Relaxed surfaces of Ni2Te (P4/nmm)

Miller indices refer to the conventional cell with roughly a = 3.8 Å, c = 6.0 Å. A slab's termination, or an adsorbate's site, needn't be the most stable one. Unless it was free, the lattice is the bulk crystal's, which may come from another functional.

A (001) slab (8 Ni and 4 Te atoms), relaxed in RPBE:
12
Lattice="3.9221 0 0 0 3.9221 0 0 0 23.8907" pbc="T T F"
Te 0 1.961 7.041
Ni 1.961 0 7.32
Ni 0 0 8.897
Ni 1.961 1.961 8.897
Ni 0 1.961 10.569
Te 1.961 0 10.681
Te 0 1.961 13.21
Ni 1.961 0 13.322
Ni 0 0 14.994
Ni 1.961 1.961 14.994
Ni 0 1.961 16.571
Te 1.961 0 16.849

A (001) slab with CO added as an adsorbate (1 C, 16 Ni, 1 O and 8 Te atoms), relaxed in RPBE with the first 16 atoms held:
26
Lattice="3.9221 3.9221 0 -3.9221 3.9221 0 0 0 23.8907" pbc="T T F"
Te 0 1.961 5.791
Te 0 5.883 5.791
Ni -1.961 3.922 6.07
Ni 1.961 3.922 6.07
Ni 0 0 7.647
Ni -1.961 1.961 7.647
Ni 1.961 1.961 7.647
Ni 0 3.922 7.647
Ni 0 1.961 9.319
Ni 0 5.883 9.319
Te -1.961 3.922 9.431
Te 1.961 3.922 9.431
Te 0 1.961 11.96
Te 0 5.883 11.96
Ni -1.961 3.922 12.072
Ni 1.961 3.922 12.072
Ni 0 0.042 13.758
Ni -1.92 1.961 13.758
Ni 1.92 1.961 13.758
Ni 0 3.881 13.758
Ni 0 5.884 15.262
Te -1.961 3.922 15.508
Te 1.961 3.922 15.508
Ni 0 1.963 15.663
C 0 1.962 17.434
O 0 1.961 18.593
